Relaxed surfaces of Zr3In (Pm-3m)

Miller indices refer to the conventional cell with roughly a = 4.5 Å. A slab's termination, or an adsorbate's site, needn't be the most stable one. Unless it was free, the lattice is the bulk crystal's, which may come from another functional.

A (111) slab (6 In and 18 Zr atoms), relaxed in r2SCAN:
24
Lattice="6.3148 0 0 3.1574 5.4688 0 0 0 27.89" pbc="T T F"
In 6.315 3.646 7.4
Zr 1.604 0.926 7.583
Zr 4.711 0.926 7.583
Zr 3.157 3.617 7.583
In 3.157 1.823 10.085
Zr 6.315 1.804 10.064
Zr 4.72 4.567 10.064
Zr 7.91 4.567 10.064
In 0 0 12.639
Zr 4.746 2.74 12.68
Zr 7.884 2.74 12.68
Zr 6.315 5.458 12.68
Zr 1.569 0.906 15.21
Zr 4.746 0.906 15.21
Zr 3.157 3.657 15.21
In 6.315 3.646 15.251
In 3.157 1.823 17.805
Zr 6.315 1.842 17.826
Zr 4.752 4.548 17.826
Zr 7.877 4.548 17.826
Zr 3.157 0.029 20.307
Zr 1.604 2.72 20.307
Zr 4.711 2.72 20.307
In 0 0 20.49

A (100) slab (3 In and 9 Zr atoms), relaxed in r2SCAN with the first 4 atoms held:
12
Lattice="4.4652 0 0 0 4.4652 0 0 0 26.1631" pbc="T T F"
In 0 0 11.965
Zr 2.233 2.233 11.965
Zr 2.233 0 14.198
Zr 0 2.233 14.198
In 0 0 7.499
Zr 2.233 2.233 7.55
Zr 2.233 0 9.691
Zr 0 2.233 9.691
In 0 0 16.46
Zr 2.233 2.233 16.483
Zr 2.233 0 18.619
Zr 0 2.233 18.619

A (211) slab (7 In and 21 Zr atoms), relaxed in r2SCAN with the first 12 atoms held:
28
Lattice="6.3148 0 0 0 7.734 0 0 0 26.849" pbc="T T F"
Zr 0 0 11.146
In 3.157 0 11.146
Zr 1.579 2.578 12.057
Zr 4.736 2.578 12.057
In 0 5.156 12.969
Zr 3.157 5.156 12.969
Zr 1.579 0 13.88
Zr 4.736 0 13.88
Zr 0 2.578 14.792
In 3.157 2.578 14.792
Zr 1.579 5.156 15.703
Zr 4.736 5.156 15.703
In 3.157 5.28 7.585
Zr 0 5.224 7.719
Zr 1.57 0.032 8.472
Zr 4.745 0.032 8.472
In 0 2.59 9.229
Zr 3.157 2.569 9.313
Zr 1.563 5.14 10.266
Zr 4.752 5.14 10.266
In 0 0.005 16.575
Zr 3.157 0.029 16.581
Zr 1.584 2.578 17.492
Zr 4.731 2.578 17.492
Zr 0 5.272 18.428
In 3.157 5.139 18.548
Zr 1.544 7.689 19.147
Zr 4.77 7.689 19.147

A (110) slab (10 In and 30 Zr atoms), relaxed in r2SCAN:
40
Lattice="6.3148 0 0 0 8.9305 0 0 0 30.787" pbc="T T F"
In 3.157 0 7.504
Zr 0 0 7.69
Zr 1.556 2.184 9.102
Zr 4.759 2.184 9.102
Zr 1.556 6.746 9.102
Zr 4.759 6.746 9.102
Zr 3.157 0 10.629
In 0 4.465 10.555
In 0 0 10.692
Zr 3.157 4.465 10.719
Zr 1.576 2.266 12.231
Zr 4.738 2.266 12.231
Zr 1.576 6.665 12.231
Zr 4.738 6.665 12.231
Zr 0 0 13.836
In 3.157 0 13.79
Zr 0 4.465 13.835
In 3.157 4.465 13.812
Zr 1.579 2.233 15.393
Zr 4.736 2.233 15.393
Zr 1.579 6.698 15.393
Zr 4.736 6.698 15.393
In 0 0 16.975
Zr 3.157 0 16.952
In 0 4.465 16.997
Zr 3.157 4.465 16.951
Zr 1.581 2.199 18.556
Zr 4.734 2.199 18.556
Zr 1.581 6.731 18.556
Zr 4.734 6.731 18.556
Zr 0 0 20.068
In 3.157 4.465 20.095
In 3.157 0 20.232
Zr 0 4.465 20.158
Zr 1.602 2.281 21.685
Zr 4.713 2.281 21.685
Zr 1.602 6.65 21.685
Zr 4.713 6.65 21.685
Zr 3.157 4.465 23.096
In 0 4.465 23.283

A (111) slab (3 In and 9 Zr atoms), relaxed in r2SCAN:
12
Lattice="6.3148 0 0 3.1574 5.4688 0 0 0 20.156" pbc="T T F"
In 6.315 3.646 7.405
Zr 1.595 0.921 7.568
Zr 4.72 0.921 7.568
Zr 3.157 3.627 7.568
In 3.157 1.823 10.078
Zr 6.315 1.823 10.078
Zr 4.736 4.557 10.078
Zr 7.893 4.557 10.078
Zr 3.157 0.019 12.588
Zr 1.595 2.725 12.588
Zr 4.72 2.725 12.588
In 0 0 12.751

A (111) slab with H added as an adsorbate (1 H, 3 In and 9 Zr atoms), relaxed in r2SCAN with the first 8 atoms held:
13
Lattice="6.3148 0 0 3.1574 5.4688 0 0 0 20.156" pbc="T T F"
In 6.315 3.646 6.155
Zr 1.595 0.921 6.318
Zr 4.72 0.921 6.318
Zr 3.157 3.627 6.318
In 3.157 1.823 8.828
Zr 6.315 1.823 8.828
Zr 4.736 4.557 8.828
Zr 7.893 4.557 8.828
Zr 3.157 0.012 11.312
Zr 1.588 2.73 11.312
Zr 4.726 2.73 11.312
In 0 0.001 11.493
H 6.315 3.646 12.44

A (111) slab with H added as an adsorbate (1 H, 3 In and 9 Zr atoms), relaxed in r2SCAN with the first 8 atoms held:
13
Lattice="6.3148 0 0 3.1574 5.4688 0 0 0 20.156" pbc="T T F"
In 6.315 3.646 6.155
Zr 1.595 0.921 6.318
Zr 4.72 0.921 6.318
Zr 3.157 3.627 6.318
In 3.157 1.823 8.828
Zr 6.315 1.823 8.828
Zr 4.736 4.557 8.828
Zr 7.893 4.557 8.828
Zr 3.157 0.027 11.354
Zr 1.604 2.721 11.355
Zr 4.711 2.721 11.355
In 3.157 5.468 11.488
H 3.157 1.823 12.475
